Relaxed surfaces of Ti3Bi2O9 (Ima2)

Miller indices refer to the conventional cell with roughly a = 23.6 Å, b = 5.4 Å, c = 5.5 Å. A slab's termination, or an adsorbate's site, needn't be the most stable one. Unless it was free, the lattice is the bulk crystal's, which may come from another functional.

A (010) slab (16 Bi, 72 O and 24 Ti atoms), relaxed in r2SCAN+rVV10 with the first 44 atoms held:
112
Lattice="5.4588 0 0 0 23.7973 0 0 0 25.5616" pbc="T T F"
O 2.923 1.929 11.087
O 2.923 9.97 11.087
O 2.673 17.848 11.166
Ti 2.661 0 11.431
Bi 5.157 2.169 11.435
Ti 2.675 4.179 11.409
Ti 2.675 7.72 11.409
Bi 5.157 9.73 11.435
Ti 2.661 11.899 11.431
Bi 5.157 14.068 11.427
Bi 5.157 21.628 11.427
Ti 2.675 16.077 11.453
Ti 2.675 19.619 11.453
O 2.673 5.949 11.696
O 2.923 13.828 11.776
O 2.923 21.868 11.776
O 4.341 15.891 12.589
O 4.341 19.805 12.589
O 4.215 0.282 12.749
O 1.332 3.608 12.677
O 1.332 8.291 12.677
O 4.215 11.616 12.749
O 1.486 0.282 12.813
O 1.486 11.616 12.813
O 4.061 3.608 12.885
O 4.061 8.291 12.885
O 1.611 15.891 12.973
O 1.611 19.805 12.973
O 0.193 13.828 13.786
O 0.193 21.868 13.786
O 5.403 5.949 13.865
Ti 5.391 0 14.13
Bi 2.427 2.169 14.126
Bi 2.427 9.73 14.126
Ti 5.391 11.899 14.13
Bi 2.427 14.068 14.135
Ti 5.404 16.077 14.108
Ti 5.404 19.619 14.108
Bi 2.427 21.628 14.135
Ti 5.404 4.179 14.153
Ti 5.404 7.72 14.153
O 5.403 17.848 14.396
O 0.193 1.929 14.475
O 0.193 9.97 14.475
O 0.969 12.068 7.373
O 0.969 23.628 7.373
O 3.674 0.431 7.742
O 3.674 11.468 7.742
O 4.018 3.711 7.776
O 4.018 8.188 7.776
O 0.483 14.771 7.895
O 0.483 20.925 7.895
Bi 2.265 13.45 8.202
Bi 2.265 22.246 8.202
O 0.128 5.949 8.425
Bi 2.67 2.27 8.521
Bi 2.67 9.629 8.521
O 0.021 17.848 8.469
Ti 5.231 0.304 8.657
Ti 5.231 11.595 8.657
Ti 5.308 4.239 8.93
Ti 5.308 7.659 8.93
Ti 0.029 16.085 9.003
Ti 0.029 19.611 9.003
O 0.05 2.065 9.086
O 0.05 9.834 9.086
O 1.666 4.012 9.847
O 1.666 7.887 9.847
O 1.555 12.303 9.928
O 1.555 23.393 9.928
O 4.019 15.504 9.957
O 4.019 20.192 9.957
O 4.339 12.233 10.198
O 4.339 23.463 10.198
O 1.273 15.68 10.272
O 1.273 20.016 10.272
O 4.399 4.137 10.469
O 4.399 7.761 10.469
O 1.67 4.137 15.093
O 1.67 7.761 15.093
O 4.003 15.68 15.29
O 4.003 20.016 15.29
O 1.61 12.233 15.364
O 1.61 23.463 15.364
O 4.285 12.303 15.634
O 1.29 15.504 15.604
O 1.29 20.192 15.604
O 4.285 23.393 15.634
O 4.395 4.012 15.715
O 4.395 7.887 15.715
O 2.78 2.065 16.475
O 2.78 9.834 16.475
Ti 2.579 4.239 16.631
Ti 2.579 7.659 16.631
Ti 2.759 16.085 16.558
Ti 2.759 19.611 16.558
Ti 2.501 0.304 16.905
Ti 2.501 11.595 16.905
Bi 5.399 2.27 17.041
Bi 5.399 9.629 17.041
O 2.857 5.949 17.137
O 2.75 17.848 17.093
Bi 4.994 13.45 17.36
Bi 4.994 22.246 17.36
O 3.213 14.771 17.666
O 3.213 20.925 17.666
O 0.945 0.431 17.82
O 1.289 3.711 17.786
O 1.289 8.188 17.786
O 0.945 11.468 17.82
O 3.698 12.068 18.189
O 3.698 23.628 18.189

A (100) slab (4 Bi, 18 O and 6 Ti atoms), relaxed in r2SCAN+rVV10 with the first 8 atoms held:
28
Lattice="5.3988 0 0 0 5.4588 0 0 0 24.9521" pbc="T T F"
O 3.945 1.332 11.24
O 4.153 4.061 11.24
O 1.158 1.611 11.624
O 1.542 4.341 11.624
Ti 2.677 2.675 11.811
Ti 0.022 5.404 11.811
O 2.964 2.673 13.582
O 5.134 5.403 13.582
O 1.262 1.539 7.448
O 1.437 4.268 7.448
Ti 2.606 2.687 7.8
Ti 0.093 5.417 7.8
O 4.009 1.438 7.973
O 4.089 4.167 7.973
O 0.332 0.153 9.611
O 2.367 2.883 9.611
Bi 5.323 2.488 9.766
Bi 2.775 5.217 9.766
Ti 2.702 2.664 15.358
Ti 5.396 5.393 15.358
O 1.014 1.789 15.462
O 1.686 4.518 15.462
O 3.834 1.233 15.906
O 4.265 3.962 15.906
Bi 0.106 2.382 17.323
Bi 2.594 5.111 17.323
O 0.463 0.224 17.499
O 2.237 2.953 17.499

A (100) slab (4 Bi, 18 O and 6 Ti atoms), relaxed in r2SCAN+rVV10:
28
Lattice="5.3988 0 0 0 5.4588 0 0 0 26.5987" pbc="T T F"
O 0.351 5.347 7.32
Ti 0.06 5.422 8.898
O 4.255 1.641 9.212
O 3.79 4.367 9.262
Ti 2.856 2.754 9.424
O 1.507 1.315 9.673
O 1.257 3.99 9.695
Bi 2.698 5.286 11.04
Bi 0.119 2.422 11.121
O 3.076 2.831 11.32
O 4.979 0.23 11.442
O 1.362 1.466 12.92
O 1.375 4.155 12.987
Ti 2.699 2.689 13.299
Ti 0 5.357 13.299
O 4.023 4.155 13.612
O 4.037 1.466 13.679
O 0.42 0.23 15.157
O 2.323 2.831 15.278
Bi 5.28 2.422 15.477
Bi 2.701 5.286 15.559
O 3.892 1.315 16.925
O 4.142 3.99 16.904
Ti 2.543 2.754 17.175
O 1.609 4.367 17.337
O 1.144 1.641 17.387
Ti 5.339 5.422 17.7
O 5.048 5.347 19.279

A (100) slab (8 Bi, 36 O and 12 Ti atoms), relaxed in r2SCAN+rVV10 with the first 32 atoms held:
56
Lattice="5.3988 0 0 0 5.4588 0 0 0 36.8507" pbc="T T F"
O 1.158 1.611 11.624
O 1.542 4.341 11.624
Ti 2.677 2.675 11.811
Ti 0.022 5.404 11.811
O 2.964 2.673 13.582
O 5.134 5.403 13.582
Ti 2.677 2.675 15.352
Ti 0.022 5.404 15.352
O 1.158 1.611 15.539
O 1.542 4.341 15.539
O 3.945 1.332 15.923
O 4.153 4.061 15.923
Bi 5.395 2.427 17.362
Bi 2.704 5.157 17.362
O 0.345 0.193 17.602
O 2.355 2.923 17.602
O 4.081 1.486 19.249
O 4.017 4.215 19.249
Ti 2.699 2.661 19.531
Ti 0 5.391 19.531
O 1.318 1.486 19.813
O 1.382 4.215 19.813
O 5.054 0.193 21.46
O 3.044 2.923 21.46
Bi 0.004 2.427 21.7
Bi 2.695 5.157 21.7
O 1.454 1.332 23.139
O 1.245 4.061 23.139
O 4.241 1.611 23.523
O 3.857 4.341 23.523
Ti 2.722 2.675 23.71
Ti 5.376 5.404 23.71
O 1.261 1.523 7.43
O 1.438 4.252 7.43
Ti 2.601 2.678 7.789
Ti 0.099 5.407 7.789
O 4.005 1.42 7.966
O 4.093 4.15 7.966
O 0.342 0.138 9.596
O 2.358 2.868 9.596
Bi 5.316 2.485 9.738
Bi 2.782 5.214 9.738
O 3.941 1.313 11.191
O 4.157 4.042 11.191
O 2.432 2.667 25.481
O 0.267 5.396 25.481
Ti 2.696 2.653 27.257
Ti 0.003 5.382 27.257
O 4.385 1.781 27.36
O 3.713 4.51 27.36
O 1.568 1.219 27.805
O 1.131 3.949 27.805
Bi 5.292 2.374 29.222
Bi 2.806 5.104 29.222
O 4.938 0.214 29.398
O 3.16 2.944 29.398
